Relaxed structures from a DFT study of these cases:
- a layer of atomic H on the stepped Mo(321) surface; 10.8 H atoms/nm²
- subsurface interstitial H under the stepped Mo(321) surface
- inward diffusion of H at the stepped Mo(321) surface
- outward diffusion of H at the stepped Mo(321) surface
- the transition state for diffusion of H into the stepped Mo(321) surface

They can include metastable forms, forms that only their symmetry keeps from distorting, and reference structures, such as a clean host or a free molecule. Many lattices were held, and may come from another functional. Learned potentials proposed many of the starting structures, and made any amorphous part.

A slab (6 H and 39 Mo atoms), relaxed in rev-vdW-DF2 with the first 12 atoms held:
45
Lattice="8.1806 0 0 -3.6358 6.802 0 0 0 23.6" pbc="T T F"
Mo 0.909 1.943 5.5
Mo 3.636 1.943 5.5
Mo 6.363 1.943 5.5
Mo 0 4.373 6.341
Mo 2.727 4.373 6.341
Mo 5.454 4.373 6.341
Mo 0 0 7.183
Mo 2.727 0 7.183
Mo 5.454 0 7.183
Mo -0.909 2.429 8.025
Mo 1.818 2.429 8.025
Mo 4.545 2.429 8.025
Mo -1.85 4.843 8.812
Mo 0.877 4.843 8.812
Mo 3.604 4.843 8.812
Mo 0.88 0.465 9.688
Mo 3.607 0.465 9.688
Mo 6.334 0.465 9.688
Mo -0.009 2.911 10.529
Mo 2.718 2.911 10.529
Mo 5.445 2.911 10.529
Mo -0.912 5.34 11.392
Mo 1.815 5.34 11.392
Mo 4.541 5.34 11.392
Mo 1.818 0.962 12.232
Mo 4.545 0.962 12.232
Mo 7.272 0.962 12.232
Mo 0.888 3.379 13.024
Mo 3.615 3.379 13.024
Mo 6.342 3.379 13.024
Mo -2.762 5.733 13.939
Mo -0.035 5.733 13.939
Mo 2.692 5.733 13.939
Mo -0.084 1.456 14.664
Mo 2.643 1.456 14.664
Mo 5.37 1.456 14.664
H 1.233 0.26 15.424
H 3.96 0.26 15.424
H 6.687 0.26 15.424
Mo -0.955 3.79 15.493
Mo 1.772 3.79 15.493
Mo 4.499 3.79 15.493
H 0.419 4.006 16.793
H 3.146 4.004 16.793
H 5.873 4.006 16.793

A slab (6 H and 39 Mo atoms), relaxed in rev-vdW-DF2 with the first 12 atoms held:
45
Lattice="8.1806 0 0 -3.6358 6.802 0 0 0 23.6" pbc="T T F"
Mo 0.909 1.943 5.5
Mo 3.636 1.943 5.5
Mo 6.363 1.943 5.5
Mo 0 4.373 6.341
Mo 2.727 4.373 6.341
Mo 5.454 4.373 6.341
Mo 0 0 7.183
Mo 2.727 0 7.183
Mo 5.454 0 7.183
Mo -0.909 2.429 8.025
Mo 1.818 2.429 8.025
Mo 4.545 2.429 8.025
Mo -1.848 4.843 8.812
Mo 0.879 4.843 8.812
Mo 3.603 4.845 8.809
Mo 0.882 0.463 9.684
Mo 3.608 0.464 9.684
Mo 6.336 0.468 9.689
Mo -0.013 2.909 10.533
Mo 2.722 2.908 10.528
Mo 5.443 2.912 10.528
Mo -0.905 5.342 11.393
Mo 1.818 5.342 11.389
Mo 4.548 5.338 11.387
Mo 1.822 0.96 12.225
Mo 4.552 0.969 12.233
Mo 7.276 0.955 12.22
Mo 0.898 3.373 13.013
Mo 3.618 3.388 13.03
Mo 6.362 3.383 13.055
Mo -0.024 5.733 13.94
Mo 2.709 5.745 13.937
Mo -2.755 5.765 13.927
Mo -0.064 1.437 14.708
Mo 5.378 1.433 14.663
Mo 2.669 1.45 14.661
H 1.262 0.241 15.429
H 3.963 0.25 15.443
H 6.698 0.256 15.446
Mo -0.984 3.794 15.434
Mo 1.8 3.762 15.485
Mo 4.482 3.788 15.486
H 0.308 2.68 16.331
H 3.152 4.029 16.804
H 5.865 4.062 16.756

A slab (6 H and 39 Mo atoms), relaxed in rev-vdW-DF2 with the first 12 atoms held:
45
Lattice="8.1806 0 0 -3.6358 6.802 0 0 0 23.6" pbc="T T F"
Mo 0.909 1.943 5.5
Mo 3.636 1.943 5.5
Mo 6.363 1.943 5.5
Mo 0 4.373 6.341
Mo 2.727 4.373 6.341
Mo 5.454 4.373 6.341
Mo 0 0 7.183
Mo 2.727 0 7.183
Mo 5.454 0 7.183
Mo -0.909 2.429 8.025
Mo 1.818 2.429 8.025
Mo 4.545 2.429 8.025
Mo -1.849 4.845 8.808
Mo 0.877 4.842 8.814
Mo 3.604 4.845 8.807
Mo 0.882 0.466 9.685
Mo 3.607 0.465 9.689
Mo 6.334 0.465 9.686
Mo -0.012 2.91 10.523
Mo 2.717 2.913 10.533
Mo 5.445 2.913 10.527
Mo -0.908 5.336 11.391
Mo 1.817 5.348 11.384
Mo 4.544 5.343 11.384
Mo 1.83 0.965 12.231
Mo 4.549 0.958 12.222
Mo 7.279 0.967 12.225
Mo 3.626 3.384 13.018
Mo 6.343 3.386 13.032
Mo 0.898 3.383 13.057
Mo -2.762 5.775 13.947
Mo -0.025 5.784 13.932
Mo 2.713 5.784 13.925
Mo 5.399 1.447 14.677
Mo -0.075 1.451 14.656
Mo 2.656 1.478 14.67
H 1.243 0.277 15.441
H 3.974 0.289 15.448
Mo 1.74 3.821 15.424
Mo -0.985 3.796 15.497
Mo 4.508 3.872 15.47
H 3.042 5.152 15.903
H 6.838 1.802 16.039
H 0.408 4.11 16.742
H 5.862 4.075 16.803

A slab (6 H and 39 Mo atoms), relaxed in rev-vdW-DF2 with the first 12 atoms held:
45
Lattice="8.1806 0 0 -3.6358 6.802 0 0 0 23.6" pbc="T T F"
Mo 0.909 1.943 5.5
Mo 3.636 1.943 5.5
Mo 6.363 1.943 5.5
Mo 0 4.373 6.341
Mo 2.727 4.373 6.341
Mo 5.454 4.373 6.341
Mo 0 0 7.183
Mo 2.727 0 7.183
Mo 5.454 0 7.183
Mo -0.909 2.429 8.025
Mo 1.818 2.429 8.025
Mo 4.545 2.429 8.025
Mo -1.851 4.845 8.811
Mo 0.878 4.841 8.812
Mo 3.603 4.842 8.813
Mo 0.88 0.467 9.688
Mo 3.607 0.465 9.686
Mo 6.333 0.464 9.69
Mo -0.012 2.912 10.527
Mo 2.718 2.908 10.531
Mo 5.446 2.911 10.531
Mo -0.913 5.343 11.388
Mo 1.813 5.34 11.39
Mo 4.538 5.34 11.389
Mo 1.816 0.959 12.228
Mo 4.546 0.965 12.233
Mo 7.267 0.96 12.227
Mo 0.885 3.391 13.024
Mo 3.609 3.373 13.033
Mo 6.343 3.377 13.031
Mo -2.757 5.749 13.912
Mo -0.055 5.764 13.949
Mo 2.689 5.764 13.936
Mo -0.078 1.437 14.674
Mo 2.645 1.459 14.65
Mo 5.379 1.473 14.682
H 3.96 0.273 15.433
H 6.689 0.267 15.447
Mo -0.993 3.829 15.487
Mo 1.745 3.793 15.492
Mo 4.485 3.842 15.481
H 1.366 1.8 16.027
H 0.393 4.111 16.767
H 3.121 4.14 16.754
H 5.852 4.057 16.792

A slab (6 H and 39 Mo atoms), relaxed in rev-vdW-DF2 with the first 12 atoms held:
45
Lattice="8.1806 0 0 -3.6358 6.802 0 0 0 23.6" pbc="T T F"
Mo 0.909 1.943 5.5
Mo 3.636 1.943 5.5
Mo 6.363 1.943 5.5
Mo 0 4.373 6.341
Mo 2.727 4.373 6.341
Mo 5.454 4.373 6.341
Mo 0 0 7.183
Mo 2.727 0 7.183
Mo 5.454 0 7.183
Mo -0.909 2.429 8.025
Mo 1.818 2.429 8.025
Mo 4.545 2.429 8.025
Mo -1.853 4.84 8.813
Mo 0.879 4.843 8.811
Mo 3.605 4.844 8.812
Mo 0.882 0.465 9.688
Mo 3.609 0.465 9.682
Mo 6.336 0.465 9.685
Mo -0.011 2.911 10.531
Mo 2.72 2.907 10.53
Mo 5.445 2.907 10.531
Mo -0.91 5.347 11.384
Mo 1.824 5.337 11.389
Mo 4.544 5.333 11.397
Mo 1.815 0.961 12.22
Mo 4.556 0.965 12.223
Mo 7.281 0.953 12.234
Mo 0.895 3.379 12.988
Mo 6.344 3.375 13.047
Mo 3.616 3.371 13.05
Mo -2.741 5.737 13.95
Mo -0.07 5.837 13.877
Mo 2.734 5.718 13.967
Mo -0.067 1.392 14.646
Mo 5.393 1.441 14.67
Mo 2.633 1.487 14.657
H 0.467 4.306 14.66
H 3.94 0.267 15.407
H 6.692 0.238 15.453
Mo -1.012 3.7 15.545
Mo 4.537 3.785 15.532
Mo 1.897 3.726 15.591
H 0.431 3.833 16.816
H 5.877 3.553 16.868
H 3.225 3.945 16.901

A slab (6 H and 39 Mo atoms), relaxed in rev-vdW-DF2 with the first 12 atoms held:
45
Lattice="8.1806 0 0 -3.6358 6.802 0 0 0 23.6" pbc="T T F"
Mo 0.909 1.943 5.5
Mo 3.636 1.943 5.5
Mo 6.363 1.943 5.5
Mo 0 4.373 6.341
Mo 2.727 4.373 6.341
Mo 5.454 4.373 6.341
Mo 0 0 7.183
Mo 2.727 0 7.183
Mo 5.454 0 7.183
Mo -0.909 2.429 8.025
Mo 1.818 2.429 8.025
Mo 4.545 2.429 8.025
Mo -1.848 4.844 8.81
Mo 0.879 4.843 8.811
Mo 3.604 4.844 8.814
Mo 0.882 0.468 9.69
Mo 3.608 0.463 9.681
Mo 6.336 0.463 9.687
Mo -0.01 2.912 10.534
Mo 2.72 2.911 10.53
Mo 5.452 2.912 10.527
Mo -0.904 5.344 11.398
Mo 1.823 5.332 11.386
Mo 4.548 5.336 11.392
Mo 1.819 0.957 12.229
Mo 4.536 0.989 12.19
Mo 7.288 0.966 12.233
Mo 0.891 3.388 13.028
Mo 3.618 3.363 13.029
Mo 6.341 3.375 13.045
H 5.007 0.017 13.731
Mo -2.743 5.748 13.936
Mo -0.096 5.703 13.995
Mo 2.78 5.679 13.962
Mo -0.062 1.416 14.648
Mo 2.611 1.48 14.656
Mo 5.394 1.547 14.731
H 6.697 0.275 15.444
H 3.897 0.293 15.469
Mo 1.795 3.749 15.515
Mo -0.953 3.804 15.527
Mo 4.537 3.832 15.537
H 0.437 3.815 16.826
H 5.893 4.028 16.85
H 3.152 4.073 16.809

A slab (6 H and 39 Mo atoms), relaxed in rev-vdW-DF2 with the first 12 atoms held:
45
Lattice="8.1806 0 0 -3.6358 6.802 0 0 0 23.6" pbc="T T F"
Mo 0.909 1.943 5.5
Mo 3.636 1.943 5.5
Mo 6.363 1.943 5.5
Mo 0 4.373 6.341
Mo 2.727 4.373 6.341
Mo 5.454 4.373 6.341
Mo 0 0 7.183
Mo 2.727 0 7.183
Mo 5.454 0 7.183
Mo -0.909 2.429 8.025
Mo 1.818 2.429 8.025
Mo 4.545 2.429 8.025
Mo 3.614 4.85 8.744
Mo -1.848 4.844 8.822
Mo 0.866 4.839 8.813
Mo 0.876 0.462 9.694
Mo 3.606 0.459 9.692
Mo 6.33 0.482 9.698
Mo -0.009 2.91 10.545
Mo 5.455 2.905 10.546
H 3.174 4.631 10.527
Mo 2.708 2.842 10.55
Mo -0.911 5.346 11.414
Mo 1.763 5.372 11.454
Mo 4.592 5.368 11.454
Mo 1.818 0.959 12.262
Mo 4.545 0.974 12.267
Mo 7.271 0.968 12.259
Mo 0.885 3.388 13.047
Mo 3.609 3.375 13.08
Mo 6.343 3.384 13.057
Mo 2.693 5.741 13.983
Mo -2.752 5.755 13.971
Mo -0.052 5.751 13.987
Mo -0.068 1.433 14.668
Mo 2.628 1.471 14.673
Mo 5.373 1.461 14.697
H 3.947 0.277 15.453
H 6.691 0.267 15.463
Mo -0.964 3.806 15.513
Mo 1.767 3.787 15.526
Mo 4.504 3.824 15.527
H 0.409 3.903 16.831
H 3.139 4.049 16.819
H 5.881 3.975 16.831

A slab (6 H and 39 Mo atoms), relaxed in rev-vdW-DF2 with the first 12 atoms held:
45
Lattice="8.1806 0 0 -3.6358 6.802 0 0 0 23.6" pbc="T T F"
Mo 0.909 1.943 5.5
Mo 3.636 1.943 5.5
Mo 6.363 1.943 5.5
Mo 0 4.373 6.341
Mo 2.727 4.373 6.341
Mo 5.454 4.373 6.341
Mo 0 0 7.183
Mo 2.727 0 7.183
Mo 5.454 0 7.183
Mo -0.909 2.429 8.025
Mo 1.818 2.429 8.025
Mo 4.545 2.429 8.025
Mo -1.855 4.842 8.821
Mo 0.857 4.871 8.756
Mo 3.616 4.85 8.816
Mo 0.884 0.465 9.7
Mo 3.613 0.461 9.698
Mo 6.332 0.464 9.697
H 1.366 4.038 10.328
Mo 5.453 2.906 10.547
Mo -0.051 2.871 10.552
Mo 2.775 2.869 10.558
Mo 4.551 5.343 11.412
Mo -0.915 5.351 11.418
Mo 1.842 5.399 11.47
Mo 1.824 0.96 12.257
Mo 4.554 0.974 12.271
Mo 7.281 0.962 12.271
Mo 0.897 3.39 13.066
Mo 3.618 3.383 13.066
Mo 6.35 3.387 13.058
Mo 2.705 5.748 13.99
Mo -2.745 5.754 13.956
Mo -0.044 5.751 13.991
Mo -0.055 1.426 14.671
Mo 2.638 1.465 14.669
Mo 5.385 1.473 14.704
H 3.962 0.281 15.453
H 6.698 0.28 15.473
Mo -0.955 3.817 15.515
Mo 1.771 3.773 15.528
Mo 4.519 3.828 15.521
H 0.418 3.834 16.84
H 5.886 3.999 16.832
H 3.154 4.118 16.794

A slab (6 H and 39 Mo atoms), relaxed in rev-vdW-DF2 with the first 12 atoms held:
45
Lattice="8.1806 0 0 -3.6358 6.802 0 0 0 23.6" pbc="T T F"
Mo 0.909 1.943 5.5
Mo 3.636 1.943 5.5
Mo 6.363 1.943 5.5
Mo 0 4.373 6.341
Mo 2.727 4.373 6.341
Mo 5.454 4.373 6.341
Mo 0 0 7.183
Mo 2.727 0 7.183
Mo 5.454 0 7.183
Mo -0.909 2.429 8.025
Mo 1.818 2.429 8.025
Mo 4.545 2.429 8.025
Mo -1.853 4.847 8.808
Mo 3.604 4.84 8.818
Mo 0.884 4.851 8.808
Mo 0.88 0.452 9.682
Mo 3.612 0.461 9.69
Mo 6.334 0.464 9.693
Mo 2.734 2.908 10.539
Mo 5.445 2.905 10.541
Mo -0.032 2.953 10.469
Mo -0.898 5.33 11.402
Mo 1.826 5.335 11.404
Mo 4.55 5.333 11.406
H 0.496 2.031 11.935
Mo 1.888 0.901 12.271
Mo 7.238 0.921 12.269
Mo 4.558 0.95 12.255
Mo 6.347 3.376 13.048
Mo 0.916 3.426 13.088
Mo 3.62 3.366 13.059
Mo -2.75 5.734 13.954
Mo -0.041 5.744 13.988
Mo 2.704 5.737 13.975
Mo -0.074 1.411 14.689
Mo 5.384 1.448 14.702
Mo 2.635 1.456 14.672
H 3.955 0.269 15.458
H 6.692 0.253 15.484
Mo -0.957 3.788 15.518
Mo 1.759 3.761 15.539
Mo 4.515 3.816 15.51
H 0.404 3.87 16.848
H 5.879 3.934 16.83
H 3.166 4.078 16.796

A slab (6 H and 39 Mo atoms), relaxed in rev-vdW-DF2 with the first 12 atoms held:
45
Lattice="8.1806 0 0 -3.6358 6.802 0 0 0 23.6" pbc="T T F"
Mo 0.909 1.943 5.5
Mo 3.636 1.943 5.5
Mo 6.363 1.943 5.5
Mo 0 4.373 6.341
Mo 2.727 4.373 6.341
Mo 5.454 4.373 6.341
Mo 0 0 7.183
Mo 2.727 0 7.183
Mo 5.454 0 7.183
Mo -0.909 2.429 8.025
Mo 1.818 2.429 8.025
Mo 4.545 2.429 8.025
Mo -1.841 4.85 8.744
Mo 0.88 4.843 8.823
Mo 3.591 4.839 8.813
Mo 0.878 0.483 9.699
Mo 3.604 0.461 9.691
Mo 6.333 0.459 9.694
Mo -0.001 2.907 10.543
Mo 2.721 2.908 10.547
H -2.277 4.631 10.527
Mo 5.433 2.843 10.551
Mo 1.816 5.344 11.413
Mo -0.859 5.371 11.456
Mo 4.49 5.369 11.454
Mo 1.814 0.97 12.253
Mo 4.548 0.959 12.269
Mo 7.271 0.971 12.265
Mo 0.889 3.391 13.049
Mo 3.608 3.375 13.063
Mo 6.341 3.38 13.075
Mo 2.697 5.743 13.977
Mo -2.757 5.755 13.967
Mo -0.047 5.753 13.995
Mo -0.069 1.429 14.669
Mo 2.628 1.473 14.67
Mo 5.377 1.463 14.7
H 3.948 0.288 15.458
H 6.689 0.261 15.464
Mo -0.967 3.816 15.519
Mo 1.768 3.775 15.522
Mo 4.505 3.829 15.524
H 0.414 3.853 16.832
H 5.873 3.988 16.834
H 3.139 4.086 16.808

A slab (6 H and 39 Mo atoms), relaxed in rev-vdW-DF2 with the first 12 atoms held:
45
Lattice="8.1806 0 0 -3.6358 6.802 0 0 0 23.6" pbc="T T F"
Mo 0.909 1.943 5.5
Mo 3.636 1.943 5.5
Mo 6.363 1.943 5.5
Mo 0 4.373 6.341
Mo 2.727 4.373 6.341
Mo 5.454 4.373 6.341
Mo 0 0 7.183
Mo 2.727 0 7.183
Mo 5.454 0 7.183
Mo -0.909 2.429 8.025
Mo 1.818 2.429 8.025
Mo 4.545 2.429 8.025
Mo -1.852 4.844 8.809
Mo 0.88 4.842 8.812
Mo 3.606 4.842 8.813
Mo 0.881 0.47 9.689
Mo 3.609 0.462 9.684
Mo 6.332 0.463 9.688
Mo -0.015 2.914 10.523
Mo 2.715 2.91 10.532
Mo 5.449 2.907 10.531
Mo -0.909 5.339 11.384
Mo 1.82 5.346 11.391
Mo 4.542 5.341 11.386
Mo 1.823 0.955 12.207
Mo 4.552 0.957 12.228
Mo 7.277 0.962 12.235
Mo 0.898 3.385 13.048
Mo 3.616 3.378 13.018
Mo 6.345 3.387 13.036
Mo -2.729 5.782 13.919
Mo -0.044 5.782 13.938
Mo 2.701 5.755 13.963
Mo -0.044 1.415 14.638
Mo 2.644 1.446 14.676
Mo 5.413 1.474 14.658
H 3.989 0.266 15.409
H 6.712 0.329 15.442
Mo 1.729 3.765 15.435
Mo -0.987 3.822 15.478
Mo 4.539 3.813 15.481
H 3.06 5.045 15.928
H 3.043 2.619 16.277
H 0.401 3.865 16.773
H 5.878 4.032 16.81

A slab (6 H and 39 Mo atoms), relaxed in rev-vdW-DF2 with the first 12 atoms held:
45
Lattice="8.1806 0 0 -3.6358 6.802 0 0 0 23.6" pbc="T T F"
Mo 0.909 1.943 5.5
Mo 3.636 1.943 5.5
Mo 6.363 1.943 5.5
Mo 0 4.373 6.341
Mo 2.727 4.373 6.341
Mo 5.454 4.373 6.341
Mo 0 0 7.183
Mo 2.727 0 7.183
Mo 5.454 0 7.183
Mo -0.909 2.429 8.025
Mo 1.818 2.429 8.025
Mo 4.545 2.429 8.025
Mo -1.85 4.846 8.81
Mo 0.876 4.839 8.814
Mo 3.605 4.842 8.812
Mo 0.884 0.466 9.684
Mo 3.609 0.465 9.685
Mo 6.333 0.466 9.683
Mo -0.011 2.909 10.527
Mo 2.718 2.909 10.532
Mo 5.448 2.909 10.532
Mo -0.906 5.336 11.401
Mo 1.816 5.346 11.383
Mo 4.55 5.336 11.386
Mo 1.826 0.952 12.229
Mo 4.547 0.965 12.229
Mo 7.283 0.966 12.216
Mo 0.892 3.382 13.041
Mo 3.618 3.365 12.998
Mo 6.351 3.38 13.046
Mo 2.691 5.826 13.86
Mo -2.717 5.734 13.953
Mo -0.033 5.734 13.978
Mo -0.053 1.403 14.639
Mo 2.621 1.424 14.65
Mo 5.379 1.487 14.682
H 3.149 4.285 14.672
H 3.959 0.262 15.431
H 6.677 0.251 15.412
Mo -0.932 3.777 15.526
Mo 1.705 3.64 15.571
Mo 4.625 3.771 15.582
H 3.161 3.95 16.81
H 0.39 3.403 16.859
H 5.949 3.9 16.903

A slab (6 H and 39 Mo atoms), relaxed in rev-vdW-DF2 with the first 12 atoms held:
45
Lattice="8.1806 0 0 -3.6358 6.802 0 0 0 23.6" pbc="T T F"
Mo 0.909 1.943 5.5
Mo 3.636 1.943 5.5
Mo 6.363 1.943 5.5
Mo 0 4.373 6.341
Mo 2.727 4.373 6.341
Mo 5.454 4.373 6.341
Mo 0 0 7.183
Mo 2.727 0 7.183
Mo 5.454 0 7.183
Mo -0.909 2.429 8.025
Mo 1.818 2.429 8.025
Mo 4.545 2.429 8.025
Mo -1.852 4.844 8.808
Mo 0.879 4.843 8.812
Mo 3.606 4.842 8.814
Mo 0.881 0.468 9.69
Mo 3.61 0.462 9.683
Mo 6.333 0.465 9.689
Mo -0.013 2.916 10.529
Mo 2.716 2.908 10.53
Mo 5.45 2.905 10.532
Mo -0.913 5.34 11.389
Mo 1.815 5.343 11.391
Mo 4.543 5.337 11.385
Mo 1.821 0.951 12.203
Mo 4.545 0.962 12.229
Mo 7.275 0.961 12.233
Mo 0.893 3.379 13.041
Mo 3.612 3.38 13.028
Mo 6.341 3.379 13.04
Mo 2.695 5.746 13.918
Mo -2.741 5.777 13.925
Mo -0.053 5.761 13.944
Mo -0.043 1.419 14.64
Mo 5.41 1.449 14.656
Mo 2.645 1.451 14.679
H 3.975 0.251 15.407
H 6.713 0.279 15.419
Mo -0.977 3.82 15.482
Mo 1.759 3.772 15.48
Mo 4.512 3.831 15.488
H 3.027 2.529 16.26
H 3.105 4.738 16.418
H 0.407 3.889 16.791
H 5.872 4.062 16.793

A slab (6 H and 39 Mo atoms), relaxed in rev-vdW-DF2 with the first 12 atoms held:
45
Lattice="8.1806 0 0 -3.6358 6.802 0 0 0 23.6" pbc="T T F"
Mo 0.909 1.943 5.5
Mo 3.636 1.943 5.5
Mo 6.363 1.943 5.5
Mo 0 4.373 6.341
Mo 2.727 4.373 6.341
Mo 5.454 4.373 6.341
Mo 0 0 7.183
Mo 2.727 0 7.183
Mo 5.454 0 7.183
Mo -0.909 2.429 8.025
Mo 1.818 2.429 8.025
Mo 4.545 2.429 8.025
Mo -1.85 4.842 8.811
Mo 0.878 4.842 8.812
Mo 3.604 4.843 8.812
Mo 0.88 0.467 9.686
Mo 3.607 0.462 9.686
Mo 6.334 0.465 9.687
Mo -0.014 2.916 10.528
Mo 2.719 2.908 10.531
Mo 5.447 2.908 10.533
Mo -0.911 5.343 11.401
Mo 1.817 5.344 11.395
Mo 4.544 5.337 11.388
Mo 1.814 0.952 12.214
Mo 4.549 0.963 12.229
Mo 7.274 0.96 12.231
Mo 0.88 3.383 13.016
Mo 3.604 3.379 13.029
Mo 6.334 3.377 13.041
Mo -2.755 5.746 13.933
Mo 2.714 5.73 13.938
Mo -0.057 5.753 13.963
Mo -0.067 1.424 14.643
Mo 2.614 1.449 14.625
Mo 5.378 1.495 14.669
H 1.415 5.553 15.314
H 3.894 0.336 15.445
H 6.732 0.278 15.399
Mo 1.756 3.687 15.524
Mo -0.986 3.791 15.501
Mo 4.503 3.797 15.508
H 0.389 3.665 16.821
H 3.129 4.008 16.799
H 5.866 4.001 16.818

A slab (6 H and 39 Mo atoms), relaxed in rev-vdW-DF2 with the first 12 atoms held:
45
Lattice="8.1806 0 0 -3.6358 6.802 0 0 0 23.6" pbc="T T F"
Mo 0.909 1.943 5.5
Mo 3.636 1.943 5.5
Mo 6.363 1.943 5.5
Mo 0 4.373 6.341
Mo 2.727 4.373 6.341
Mo 5.454 4.373 6.341
Mo 0 0 7.183
Mo 2.727 0 7.183
Mo 5.454 0 7.183
Mo -0.909 2.429 8.025
Mo 1.818 2.429 8.025
Mo 4.545 2.429 8.025
Mo -1.844 4.839 8.803
Mo 0.879 4.842 8.814
Mo 3.603 4.844 8.803
Mo 0.888 0.476 9.68
Mo 3.611 0.463 9.691
Mo 6.333 0.468 9.688
Mo -0.007 2.91 10.535
Mo 2.723 2.906 10.535
Mo 5.449 2.9 10.533
Mo 4.577 5.344 11.31
Mo -0.907 5.34 11.402
Mo 1.808 5.338 11.401
Mo 1.816 0.957 12.234
Mo 4.548 0.953 12.244
Mo 7.276 0.967 12.243
Mo 3.592 3.334 13.046
Mo 0.884 3.387 13.036
Mo 6.346 3.376 13.042
H 4.028 5.181 13.032
Mo -2.708 5.758 13.996
Mo -0.053 5.76 13.983
Mo 2.603 5.76 14.034
Mo -0.076 1.426 14.658
Mo 2.622 1.456 14.664
Mo 5.363 1.471 14.695
H 3.938 0.288 15.455
H 6.674 0.274 15.474
Mo -0.977 3.795 15.509
Mo 1.758 3.781 15.52
Mo 4.513 3.813 15.528
H 0.402 3.937 16.818
H 5.873 3.924 16.843
H 3.136 3.989 16.818

A slab (6 H and 39 Mo atoms), relaxed in rev-vdW-DF2 with the first 12 atoms held:
45
Lattice="8.1806 0 0 -3.6358 6.802 0 0 0 23.6" pbc="T T F"
Mo 0.909 1.943 5.5
Mo 3.636 1.943 5.5
Mo 6.363 1.943 5.5
Mo 0 4.373 6.341
Mo 2.727 4.373 6.341
Mo 5.454 4.373 6.341
Mo 0 0 7.183
Mo 2.727 0 7.183
Mo 5.454 0 7.183
Mo -0.909 2.429 8.025
Mo 1.818 2.429 8.025
Mo 4.545 2.429 8.025
Mo -1.848 4.843 8.806
Mo 0.878 4.841 8.812
Mo 3.605 4.842 8.815
Mo 0.881 0.461 9.687
Mo 3.607 0.466 9.687
Mo 6.332 0.467 9.686
Mo -0.006 2.913 10.528
Mo 2.718 2.904 10.528
Mo 5.446 2.908 10.535
Mo -0.913 5.342 11.394
Mo 1.815 5.341 11.388
Mo 4.541 5.34 11.375
Mo 1.82 0.963 12.236
Mo 4.548 0.962 12.228
Mo 7.287 0.957 12.227
Mo 0.891 3.39 13.022
Mo 3.613 3.384 13.05
Mo 6.345 3.374 13.023
Mo 2.687 5.753 13.908
Mo -0.037 5.741 13.956
Mo -2.729 5.757 13.959
Mo 5.378 1.431 14.641
Mo 2.639 1.491 14.642
Mo -0.069 1.445 14.672
H 3.943 0.289 15.429
H 6.665 0.265 15.416
Mo -0.931 3.755 15.49
Mo 1.776 3.784 15.503
Mo 4.505 3.886 15.489
H 5.048 5.739 15.773
H 5.864 3.599 16.779
H 0.424 3.898 16.817
H 3.145 4.209 16.76

A slab (6 H and 39 Mo atoms), relaxed in rev-vdW-DF2 with the first 12 atoms held:
45
Lattice="8.1806 0 0 -3.6358 6.802 0 0 0 23.6" pbc="T T F"
Mo 0.909 1.943 5.5
Mo 3.636 1.943 5.5
Mo 6.363 1.943 5.5
Mo 0 4.373 6.341
Mo 2.727 4.373 6.341
Mo 5.454 4.373 6.341
Mo 0 0 7.183
Mo 2.727 0 7.183
Mo 5.454 0 7.183
Mo -0.909 2.429 8.025
Mo 1.818 2.429 8.025
Mo 4.545 2.429 8.025
Mo -1.849 4.841 8.811
Mo 0.876 4.844 8.81
Mo 3.606 4.842 8.812
Mo 0.878 0.464 9.688
Mo 3.608 0.468 9.688
Mo 6.334 0.464 9.686
Mo -0.006 2.91 10.53
Mo 2.715 2.911 10.524
Mo 5.44 2.907 10.535
Mo -0.912 5.341 11.389
Mo 1.817 5.337 11.385
Mo 4.544 5.343 11.386
Mo 1.821 0.968 12.231
Mo 4.552 0.954 12.218
Mo 7.28 0.953 12.229
Mo 0.89 3.39 13.028
Mo 6.35 3.379 13.018
Mo 3.624 3.377 13.068
Mo -0.018 5.771 13.933
Mo 2.702 5.769 13.932
Mo -2.742 5.776 13.951
Mo -0.032 1.424 14.644
Mo 2.634 1.457 14.643
Mo 5.386 1.447 14.709
H 6.716 0.246 15.425
H 3.961 0.281 15.438
Mo 4.461 3.803 15.442
Mo -0.936 3.815 15.463
Mo 1.749 3.79 15.49
H -2.4 5.16 15.864
H 5.768 2.654 16.293
H 0.408 3.918 16.808
H 3.13 4.08 16.76
